Relaxed structures from a DFT study of Ge on Cu's site at the top of the slip by 1/2[1-10] on (110) in Cu (Fm-3m)

They can include metastable forms and reference structures, such as a clean host or a free molecule. Learned potentials proposed many of the starting structures, and made any amorphous part.

A guest at one site (Cu135Ge), relaxed in r2SCAN with the slip held:
136
Lattice="5.0568 -7.1514 0 5.0568 7.1514 0 0 -1.7878 21.5596" pbc="T T T"
Cu 3.794 -5.363 0.71
Cu 6.319 -5.363 0.71
Cu 1.264 -1.789 0.711
Cu 3.792 -1.786 0.711
Cu 6.322 -1.786 0.711
Cu 8.85 -1.789 0.711
Cu 3.791 1.786 0.713
Cu 6.323 1.786 0.713
Cu 5.057 -7.151 1.971
Cu 2.529 -3.576 1.971
Cu 5.057 -3.574 1.971
Cu 7.584 -3.576 1.971
Cu 2.525 0 1.974
Cu 5.057 0 1.976
Cu 7.588 0 1.974
Cu 5.057 3.573 1.974
Cu 3.793 -5.362 3.235
Cu 6.321 -5.362 3.235
Cu 1.264 -1.79 3.236
Cu 3.791 -1.786 3.237
Cu 6.322 -1.786 3.237
Cu 8.85 -1.79 3.236
Cu 3.791 1.786 3.239
Cu 6.323 1.786 3.239
Cu 5.057 -7.152 4.488
Cu 2.53 -3.576 4.494
Cu 5.057 -3.572 4.492
Cu 7.584 -3.576 4.494
Cu 2.528 0 4.497
Cu 5.057 0.001 4.501
Cu 7.586 0 4.497
Cu 5.057 3.573 4.495
Cu 3.789 -5.36 5.759
Cu 6.324 -5.36 5.759
Cu 1.268 -1.793 5.759
Cu 3.795 -1.79 5.766
Cu 6.318 -1.79 5.766
Cu 8.846 -1.793 5.759
Cu 3.794 1.792 5.767
Cu 6.319 1.792 5.767
Cu 5.057 -7.153 6.969
Cu 2.528 -3.575 7.013
Cu 5.057 -3.586 7.009
Cu 7.585 -3.575 7.013
Cu 2.54 0 7.007
Cu 5.057 0.002 7.016
Cu 7.574 0 7.007
Cu 5.057 3.585 7.013
Cu 3.776 -5.36 8.314
Cu 6.337 -5.36 8.314
Cu 1.28 -1.793 8.315
Cu 3.801 -1.798 8.317
Cu 6.313 -1.798 8.317
Cu 8.834 -1.793 8.315
Cu 3.801 1.8 8.32
Cu 6.313 1.8 8.32
Ge 5.057 -7.15 9.444
Cu 2.53 -3.575 9.485
Cu 5.057 -3.578 9.488
Cu 7.583 -3.575 9.485
Cu 2.576 0 9.487
Cu 5.057 0 9.484
Cu 7.538 0 9.487
Cu 5.057 3.577 9.494
Cu 5.057 -5.384 10.986
Cu 2.545 -1.794 10.99
Cu 5.057 -1.79 10.979
Cu 7.568 -1.794 10.99
Cu 2.547 1.794 10.99
Cu 5.057 1.787 10.984
Cu 7.567 1.794 10.99
Cu 5.057 5.387 10.985
Cu 3.798 -3.588 12.137
Cu 6.316 -3.588 12.137
Cu 3.797 -0.002 12.144
Cu 6.317 -0.002 12.144
Cu 3.799 3.589 12.139
Cu 6.314 3.589 12.139
Cu 1.281 0.001 12.175
Cu 8.833 0.001 12.175
Cu 5.057 -1.793 13.448
Cu 2.531 1.793 13.45
Cu 5.057 1.791 13.45
Cu 7.582 1.793 13.45
Cu 5.057 -5.362 13.457
Cu 2.53 -1.793 13.451
Cu 7.583 -1.793 13.451
Cu 5.057 5.364 13.457
Cu 3.791 -3.574 14.696
Cu 6.323 -3.574 14.696
Cu 1.266 0.001 14.702
Cu 3.793 -0.001 14.694
Cu 6.321 -0.001 14.694
Cu 8.848 0.001 14.702
Cu 3.792 3.574 14.698
Cu 6.321 3.574 14.698
Cu 5.057 -5.361 15.962
Cu 2.527 -1.787 15.963
Cu 5.057 -1.787 15.961
Cu 7.587 -1.787 15.963
Cu 2.528 1.788 15.963
Cu 5.057 1.785 15.963
Cu 7.585 1.788 15.963
Cu 5.057 5.362 15.964
Cu 3.792 -3.574 17.221
Cu 6.322 -3.574 17.221
Cu 1.263 0 17.223
Cu 3.791 -0.001 17.222
Cu 6.322 -0.001 17.222
Cu 8.851 0 17.223
Cu 3.793 3.575 17.223
Cu 6.321 3.575 17.223
Cu 5.057 -5.362 18.483
Cu 2.526 -1.788 18.484
Cu 5.057 -1.787 18.483
Cu 7.588 -1.788 18.484
Cu 2.527 1.787 18.484
Cu 5.057 1.786 18.484
Cu 7.586 1.787 18.484
Cu 5.057 5.363 18.485
Cu 3.792 -3.574 19.745
Cu 6.322 -3.574 19.745
Cu 1.263 0 19.747
Cu 3.791 -0.001 19.747
Cu 6.322 -0.001 19.747
Cu 8.85 0 19.747
Cu 3.793 3.574 19.748
Cu 6.32 3.574 19.748
Cu 5.057 -5.361 21.006
Cu 2.527 -1.788 21.009
Cu 5.057 -1.787 21.009
Cu 7.587 -1.788 21.009
Cu 2.527 1.788 21.008
Cu 5.057 1.785 21.01
Cu 7.586 1.788 21.008
Cu 5.057 5.363 21.009

A guest at one site (Cu135Ge), relaxed in r2SCAN with the slip held:
136
Lattice="5.0568 -7.1514 0 5.0568 7.1514 0 0 -1.7878 21.5596" pbc="T T T"
Cu 3.795 -5.363 0.708
Cu 6.321 -5.364 0.709
Cu 1.264 -1.791 0.71
Cu 3.793 -1.788 0.708
Cu 6.321 -1.785 0.706
Cu 8.849 -1.788 0.708
Cu 3.79 1.788 0.708
Cu 6.321 1.788 0.711
Cu 5.058 -7.153 1.971
Cu 2.531 -3.577 1.973
Cu 5.058 -3.575 1.971
Cu 7.584 -3.575 1.971
Cu 2.527 -0.001 1.971
Cu 5.055 0.002 1.972
Cu 7.587 0.002 1.972
Cu 5.054 3.574 1.973
Cu 3.794 -5.363 3.233
Cu 6.321 -5.364 3.232
Cu 1.264 -1.791 3.233
Cu 3.793 -1.788 3.235
Cu 6.321 -1.785 3.23
Cu 8.849 -1.788 3.235
Cu 3.791 1.788 3.233
Cu 6.321 1.789 3.238
Cu 5.057 -7.155 4.493
Cu 2.527 -3.574 4.498
Cu 5.056 -3.574 4.493
Cu 7.586 -3.574 4.493
Cu 2.529 -0.003 4.493
Cu 5.058 0 4.497
Cu 7.584 0 4.497
Cu 5.058 3.577 4.498
Cu 6.321 -5.365 5.746
Cu 3.781 -5.363 5.754
Cu 1.264 -1.79 5.765
Cu 3.793 -1.788 5.764
Cu 6.321 -1.787 5.761
Cu 8.849 -1.788 5.764
Cu 3.804 1.788 5.754
Cu 6.321 1.79 5.772
Cu 5.047 -7.168 7.003
Cu 2.526 -3.569 7.017
Cu 5.047 -3.56 7.004
Cu 7.595 -3.56 7.004
Cu 2.538 -0.017 7.003
Cu 5.058 -0.005 7.015
Cu 7.584 -0.005 7.015
Cu 5.059 3.582 7.017
Cu 3.767 -5.363 8.324
Ge 6.321 -5.363 8.325
Cu 1.264 -1.789 8.338
Cu 3.793 -1.788 8.329
Cu 6.321 -1.788 8.332
Cu 8.849 -1.788 8.329
Cu 3.818 1.788 8.324
Cu 6.321 1.788 8.326
Cu 5.043 -7.148 9.499
Cu 2.524 -3.573 9.489
Cu 5.043 -3.578 9.501
Cu 7.599 -3.578 9.501
Cu 2.542 0.004 9.499
Cu 5.062 -0.004 9.486
Cu 7.58 -0.004 9.486
Cu 5.061 3.579 9.489
Cu 5.045 -5.364 11.02
Cu 2.525 -1.786 10.984
Cu 5.059 -1.787 10.982
Cu 7.583 -1.787 10.982
Cu 2.54 1.788 11.02
Cu 5.057 1.786 10.977
Cu 7.585 1.786 10.977
Cu 5.06 5.365 10.984
Cu 3.79 -3.571 12.138
Cu 6.321 -3.57 12.142
Cu 1.264 -0.003 12.142
Cu 3.795 -0.005 12.142
Cu 6.321 0.001 12.139
Cu 8.847 -0.005 12.142
Cu 3.795 3.581 12.138
Cu 6.321 3.573 12.138
Cu 5.055 1.788 13.446
Cu 7.587 1.788 13.446
Cu 5.058 -5.363 13.46
Cu 2.528 -1.792 13.451
Cu 5.056 -1.785 13.45
Cu 7.586 -1.785 13.45
Cu 2.527 1.789 13.46
Cu 5.057 5.36 13.451
Cu 3.793 -3.575 14.693
Cu 6.321 -3.572 14.694
Cu 1.264 -0.004 14.694
Cu 3.791 0 14.693
Cu 6.321 0.003 14.692
Cu 8.851 0 14.693
Cu 3.792 3.576 14.693
Cu 6.321 3.572 14.694
Cu 5.059 -5.363 15.963
Cu 2.528 -1.789 15.963
Cu 5.056 -1.786 15.961
Cu 7.586 -1.786 15.961
Cu 2.527 1.788 15.963
Cu 5.055 1.787 15.96
Cu 7.587 1.787 15.96
Cu 5.057 5.362 15.963
Cu 3.793 -3.576 17.219
Cu 6.321 -3.573 17.218
Cu 1.264 -0.001 17.219
Cu 3.791 0 17.218
Cu 6.321 0.001 17.217
Cu 8.851 0 17.218
Cu 3.792 3.575 17.219
Cu 6.321 3.573 17.22
Cu 5.058 -5.363 18.482
Cu 2.528 -1.789 18.484
Cu 5.055 -1.786 18.482
Cu 7.587 -1.786 18.482
Cu 2.527 1.788 18.482
Cu 5.055 1.787 18.482
Cu 7.587 1.787 18.482
Cu 5.058 5.363 18.484
Cu 3.793 -3.576 19.743
Cu 6.321 -3.574 19.741
Cu 1.264 -0.001 19.746
Cu 3.79 0.001 19.744
Cu 6.321 0.001 19.744
Cu 8.852 0.001 19.744
Cu 3.792 3.575 19.743
Cu 6.321 3.573 19.745
Cu 5.058 -5.363 21.007
Cu 2.528 -1.789 21.008
Cu 5.056 -1.786 21.006
Cu 7.586 -1.786 21.006
Cu 2.527 1.788 21.007
Cu 5.055 1.786 21.008
Cu 7.587 1.786 21.008
Cu 5.058 5.363 21.008

A guest at one site (Cu135Ge), relaxed in r2SCAN with the slip held:
136
Lattice="5.0568 -7.1514 0 5.0568 7.1514 0 0 -1.7878 21.5596" pbc="T T T"
Cu 3.793 -5.363 0.706
Cu 6.32 -5.363 0.706
Cu 1.264 -1.789 0.707
Cu 3.791 -1.786 0.707
Cu 6.322 -1.786 0.707
Cu 8.85 -1.789 0.707
Cu 3.79 1.786 0.709
Cu 6.323 1.786 0.709
Cu 5.057 -7.151 1.972
Cu 2.529 -3.576 1.97
Cu 5.057 -3.574 1.966
Cu 7.584 -3.576 1.97
Cu 2.527 0 1.969
Cu 5.057 0 1.973
Cu 7.587 0 1.969
Cu 5.057 3.574 1.968
Cu 3.792 -5.362 3.233
Cu 6.322 -5.362 3.233
Cu 1.265 -1.791 3.234
Cu 3.794 -1.79 3.235
Cu 6.319 -1.79 3.235
Cu 8.849 -1.791 3.234
Cu 3.794 1.791 3.236
Cu 6.32 1.791 3.236
Cu 5.057 -7.152 4.482
Cu 2.529 -3.576 4.497
Cu 5.057 -3.579 4.496
Cu 7.585 -3.576 4.497
Cu 2.54 0.001 4.487
Cu 5.057 0.002 4.502
Cu 7.573 0.001 4.487
Cu 5.057 3.577 4.498
Cu 3.781 -5.351 5.764
Cu 6.332 -5.351 5.764
Cu 1.275 -1.802 5.762
Cu 3.794 -1.792 5.768
Cu 6.319 -1.792 5.768
Cu 8.839 -1.802 5.762
Cu 3.795 1.793 5.77
Cu 6.319 1.793 5.77
Ge 5.057 -7.151 7.032
Cu 2.528 -3.576 7.023
Cu 5.057 -3.567 7.021
Cu 7.585 -3.576 7.023
Cu 2.552 0 7.021
Cu 5.057 0 7.016
Cu 7.562 0 7.021
Cu 5.057 3.567 7.024
Cu 3.795 -1.792 8.329
Cu 6.319 -1.792 8.329
Cu 3.794 1.791 8.332
Cu 6.32 1.791 8.332
Cu 3.781 -5.351 8.359
Cu 6.332 -5.351 8.359
Cu 1.276 -1.8 8.356
Cu 8.838 -1.8 8.356
Cu 5.057 -7.15 9.519
Cu 2.528 -3.575 9.495
Cu 5.057 -3.567 9.494
Cu 7.585 -3.575 9.495
Cu 2.55 -0.001 9.506
Cu 5.057 -0.001 9.48
Cu 7.564 -0.001 9.506
Cu 5.057 3.569 9.496
Cu 5.057 -5.351 10.985
Cu 2.524 -1.792 10.985
Cu 5.057 -1.779 10.982
Cu 7.589 -1.792 10.985
Cu 2.524 1.791 10.983
Cu 5.057 1.779 10.983
Cu 7.59 1.791 10.983
Cu 5.057 5.353 10.986
Cu 3.792 -3.569 12.14
Cu 6.321 -3.569 12.14
Cu 1.262 0 12.128
Cu 3.789 0 12.141
Cu 6.324 0 12.141
Cu 8.851 0 12.128
Cu 3.793 3.569 12.141
Cu 6.32 3.569 12.141
Cu 5.057 -5.362 13.444
Cu 2.525 -1.786 13.446
Cu 5.057 -1.785 13.446
Cu 7.589 -1.786 13.446
Cu 2.526 1.787 13.445
Cu 5.057 1.785 13.449
Cu 7.588 1.787 13.445
Cu 5.057 5.361 13.445
Cu 3.791 -3.574 14.69
Cu 6.322 -3.574 14.69
Cu 1.262 0 14.686
Cu 3.791 0 14.692
Cu 6.323 0 14.692
Cu 8.851 0 14.686
Cu 3.793 3.574 14.692
Cu 6.321 3.574 14.692
Cu 5.057 -5.362 15.955
Cu 2.526 -1.787 15.957
Cu 5.057 -1.787 15.957
Cu 7.587 -1.787 15.957
Cu 2.527 1.787 15.957
Cu 5.057 1.786 15.96
Cu 7.586 1.787 15.957
Cu 5.057 5.363 15.958
Cu 3.791 -3.574 17.215
Cu 6.322 -3.574 17.215
Cu 1.263 0 17.214
Cu 3.791 -0.001 17.217
Cu 6.323 -0.001 17.217
Cu 8.85 0 17.214
Cu 3.793 3.575 17.217
Cu 6.32 3.575 17.217
Cu 5.057 -5.362 18.477
Cu 2.526 -1.787 18.479
Cu 5.057 -1.787 18.479
Cu 7.588 -1.787 18.479
Cu 2.527 1.787 18.479
Cu 5.057 1.786 18.481
Cu 7.586 1.787 18.479
Cu 5.057 5.363 18.482
Cu 3.792 -3.574 19.741
Cu 6.322 -3.574 19.741
Cu 1.263 0 19.741
Cu 3.791 -0.001 19.743
Cu 6.323 -0.001 19.743
Cu 8.851 0 19.741
Cu 3.793 3.575 19.743
Cu 6.32 3.575 19.743
Cu 5.057 -5.362 21.002
Cu 2.527 -1.788 21.003
Cu 5.057 -1.788 21.005
Cu 7.587 -1.788 21.003
Cu 2.528 1.788 21.003
Cu 5.057 1.785 21.005
Cu 7.586 1.788 21.003
Cu 5.057 5.364 21.008

A guest at one site (Cu135Ge), relaxed in r2SCAN with the slip held:
136
Lattice="5.0568 -7.1514 0 5.0568 7.1514 0 0 -1.7878 21.5596" pbc="T T T"
Cu 3.77 -5.364 0.714
Ge 6.321 -5.363 0.713
Cu 1.264 -1.8 0.716
Cu 3.793 -1.788 0.715
Cu 6.321 -1.775 0.713
Cu 8.849 -1.788 0.715
Cu 3.815 1.788 0.714
Cu 6.321 1.788 0.715
Cu 5.046 -7.165 1.993
Cu 2.527 -3.574 1.985
Cu 5.047 -3.562 1.995
Cu 7.595 -3.562 1.995
Cu 2.539 -0.013 1.993
Cu 5.059 -0.003 1.983
Cu 7.583 -0.003 1.983
Cu 5.058 3.578 1.985
Cu 6.321 1.786 3.249
Cu 3.782 -5.364 3.264
Cu 6.321 -5.363 3.272
Cu 1.264 -1.787 3.256
Cu 3.793 -1.788 3.255
Cu 6.321 -1.787 3.253
Cu 8.849 -1.788 3.255
Cu 3.803 1.787 3.264
Cu 5.056 -7.153 4.516
Cu 2.527 -3.574 4.514
Cu 5.057 -3.573 4.516
Cu 7.585 -3.573 4.516
Cu 2.529 -0.002 4.516
Cu 5.058 -0.002 4.514
Cu 7.584 -0.002 4.514
Cu 5.058 3.577 4.514
Cu 3.794 -5.364 5.785
Cu 6.321 -5.363 5.785
Cu 1.264 -1.79 5.787
Cu 3.792 -1.788 5.784
Cu 6.321 -1.786 5.786
Cu 8.85 -1.788 5.784
Cu 3.791 1.788 5.785
Cu 6.321 1.787 5.781
Cu 5.058 -7.152 7.027
Cu 2.53 -3.577 7.027
Cu 5.057 -3.575 7.027
Cu 7.584 -3.575 7.027
Cu 2.528 -0.001 7.027
Cu 5.054 0.001 7.027
Cu 7.587 0.001 7.027
Cu 5.056 3.575 7.027
Cu 3.794 -5.363 8.337
Cu 6.321 -5.364 8.335
Cu 1.264 -1.789 8.338
Cu 3.792 -1.788 8.338
Cu 6.321 -1.787 8.336
Cu 8.85 -1.788 8.338
Cu 3.791 1.788 8.337
Cu 6.321 1.788 8.335
Cu 5.058 -7.151 9.489
Cu 2.529 -3.576 9.489
Cu 5.057 -3.576 9.489
Cu 7.584 -3.576 9.489
Cu 2.527 0 9.489
Cu 5.055 0.001 9.489
Cu 7.587 0.001 9.489
Cu 5.056 3.575 9.489
Cu 5.057 -5.364 10.975
Cu 2.528 -1.788 10.977
Cu 5.055 -1.787 10.975
Cu 7.586 -1.787 10.975
Cu 2.528 1.788 10.975
Cu 5.055 1.787 10.976
Cu 7.586 1.787 10.976
Cu 5.057 5.363 10.977
Cu 3.793 -3.576 12.128
Cu 6.321 -3.575 12.126
Cu 1.264 0 12.129
Cu 3.791 0 12.129
Cu 6.321 0.001 12.129
Cu 8.851 0 12.129
Cu 3.792 3.575 12.128
Cu 6.321 3.574 12.129
Cu 5.058 -5.363 13.437
Cu 2.528 -1.788 13.439
Cu 5.056 -1.787 13.437
Cu 7.586 -1.787 13.437
Cu 2.527 1.788 13.437
Cu 5.055 1.787 13.438
Cu 7.587 1.787 13.438
Cu 5.058 5.363 13.439
Cu 3.793 -3.576 14.679
Cu 6.321 -3.574 14.678
Cu 1.264 0 14.681
Cu 3.791 0 14.68
Cu 6.321 0 14.681
Cu 8.851 0 14.68
Cu 3.792 3.576 14.679
Cu 6.321 3.573 14.681
Cu 5.058 -5.363 15.948
Cu 2.528 -1.789 15.948
Cu 5.056 -1.786 15.948
Cu 7.586 -1.786 15.948
Cu 2.528 1.789 15.948
Cu 5.054 1.786 15.949
Cu 7.588 1.786 15.949
Cu 5.057 5.363 15.948
Cu 3.793 -3.576 17.206
Cu 6.321 -3.573 17.202
Cu 1.264 0 17.204
Cu 3.791 0 17.205
Cu 6.321 0.001 17.209
Cu 8.851 0 17.205
Cu 3.792 3.575 17.206
Cu 6.321 3.573 17.204
Cu 5.056 -5.361 18.469
Cu 2.528 -1.791 18.469
Cu 5.058 -1.789 18.472
Cu 7.584 -1.789 18.472
Cu 2.529 1.79 18.469
Cu 5.058 1.79 18.472
Cu 7.584 1.79 18.472
Cu 5.057 5.36 18.469
Cu 3.792 -3.576 19.735
Cu 6.321 -3.576 19.734
Cu 1.264 -0.001 19.716
Cu 3.803 0 19.725
Cu 6.321 0.001 19.74
Cu 8.839 0 19.725
Cu 3.793 3.576 19.735
Cu 6.321 3.574 19.737
Cu 5.046 -5.35 20.996
Cu 2.539 -1.803 20.995
Cu 5.058 -1.79 21.004
Cu 7.584 -1.79 21.004
Cu 2.539 1.802 20.996
Cu 5.059 1.79 21.005
Cu 7.583 1.79 21.005
Cu 5.046 5.349 20.995

A guest at one site (Cu135Ge), relaxed in r2SCAN with the slip held:
136
Lattice="5.0568 -7.1514 0 5.0568 7.1514 0 0 -1.7878 21.5596" pbc="T T T"
Cu 3.781 -5.378 0.729
Cu 6.332 -5.378 0.729
Cu 1.263 -1.786 0.721
Cu 3.782 -1.773 0.73
Cu 6.332 -1.773 0.73
Cu 8.851 -1.786 0.721
Cu 3.795 1.785 0.719
Cu 6.319 1.785 0.719
Cu 5.057 -7.151 1.99
Cu 2.518 -3.576 1.999
Cu 5.057 -3.575 2.006
Cu 7.596 -3.576 1.999
Cu 2.528 0 1.989
Cu 5.057 0.001 1.988
Cu 7.585 0 1.989
Cu 5.057 3.575 1.984
Cu 3.792 -5.365 3.256
Cu 6.322 -5.365 3.256
Cu 1.263 -1.787 3.254
Cu 3.792 -1.785 3.257
Cu 6.321 -1.785 3.257
Cu 8.851 -1.787 3.254
Cu 3.794 1.786 3.253
Cu 6.32 1.786 3.253
Cu 5.057 -7.154 4.518
Cu 2.529 -3.576 4.515
Cu 5.057 -3.576 4.514
Cu 7.584 -3.576 4.515
Cu 2.528 0 4.514
Cu 5.057 0.002 4.515
Cu 7.586 0 4.514
Cu 5.057 3.575 4.512
Cu 3.793 -5.364 5.782
Cu 6.32 -5.364 5.782
Cu 1.265 -1.789 5.782
Cu 3.793 -1.787 5.782
Cu 6.32 -1.787 5.782
Cu 8.848 -1.789 5.782
Cu 3.791 1.789 5.78
Cu 6.323 1.789 5.78
Cu 5.057 -7.152 7.027
Cu 2.53 -3.576 7.026
Cu 5.057 -3.576 7.023
Cu 7.583 -3.576 7.026
Cu 2.528 0 7.026
Cu 5.057 0.002 7.025
Cu 7.586 0 7.026
Cu 5.057 3.575 7.025
Cu 3.793 -5.364 8.334
Cu 6.32 -5.363 8.334
Cu 1.265 -1.789 8.333
Cu 3.793 -1.788 8.333
Cu 6.321 -1.788 8.333
Cu 8.849 -1.789 8.333
Cu 3.791 1.789 8.332
Cu 6.322 1.789 8.332
Cu 5.057 -7.152 9.489
Cu 2.53 -3.576 9.487
Cu 5.057 -3.576 9.486
Cu 7.584 -3.576 9.487
Cu 2.528 0 9.487
Cu 5.057 0.001 9.486
Cu 7.586 0 9.487
Cu 5.057 3.576 9.488
Cu 5.057 -5.363 10.974
Cu 2.529 -1.788 10.973
Cu 5.057 -1.787 10.972
Cu 7.584 -1.788 10.973
Cu 2.527 1.788 10.973
Cu 5.057 1.788 10.972
Cu 7.586 1.788 10.973
Cu 5.057 5.363 10.974
Cu 3.793 -3.576 12.126
Cu 6.32 -3.576 12.126
Cu 1.264 0 12.127
Cu 3.792 0.001 12.127
Cu 6.321 0.001 12.127
Cu 8.85 0 12.127
Cu 3.791 3.575 12.128
Cu 6.322 3.575 12.128
Cu 5.057 -5.363 13.437
Cu 2.529 -1.788 13.434
Cu 5.057 -1.787 13.433
Cu 7.585 -1.788 13.434
Cu 2.527 1.788 13.434
Cu 5.057 1.788 13.435
Cu 7.587 1.788 13.434
Cu 5.057 5.362 13.435
Cu 3.793 -3.575 14.678
Cu 6.32 -3.575 14.678
Cu 1.264 -0.001 14.678
Cu 3.791 0.001 14.679
Cu 6.322 0.001 14.679
Cu 8.85 -0.001 14.678
Cu 3.791 3.574 14.68
Cu 6.323 3.574 14.68
Cu 5.057 -5.364 15.946
Cu 2.529 -1.788 15.946
Cu 5.057 -1.786 15.943
Cu 7.585 -1.788 15.946
Cu 2.527 1.788 15.945
Cu 5.057 1.788 15.948
Cu 7.586 1.788 15.945
Cu 5.057 5.361 15.945
Cu 3.792 -3.574 17.204
Cu 6.322 -3.574 17.204
Cu 1.264 -0.003 17.203
Cu 3.794 -0.001 17.206
Cu 6.32 -0.001 17.206
Cu 8.849 -0.003 17.203
Cu 3.794 3.577 17.207
Cu 6.32 3.577 17.207
Cu 5.057 -5.364 18.454
Cu 2.528 -1.788 18.471
Cu 5.057 -1.788 18.47
Cu 7.585 -1.788 18.471
Cu 2.539 1.788 18.462
Cu 5.057 1.789 18.477
Cu 7.575 1.788 18.462
Cu 5.057 5.362 18.472
Cu 3.781 -3.562 19.731
Cu 6.332 -3.562 19.731
Cu 1.275 -0.015 19.73
Cu 3.794 -0.002 19.739
Cu 6.319 -0.002 19.739
Cu 8.839 -0.015 19.73
Cu 3.795 3.578 19.741
Cu 6.319 3.578 19.741
Ge 5.057 -5.364 21.01
Cu 2.528 -1.788 21.01
Cu 5.057 -1.776 21.009
Cu 7.585 -1.788 21.01
Cu 2.551 1.788 21.01
Cu 5.057 1.788 21.01
Cu 7.563 1.788 21.01
Cu 5.057 5.352 21.011
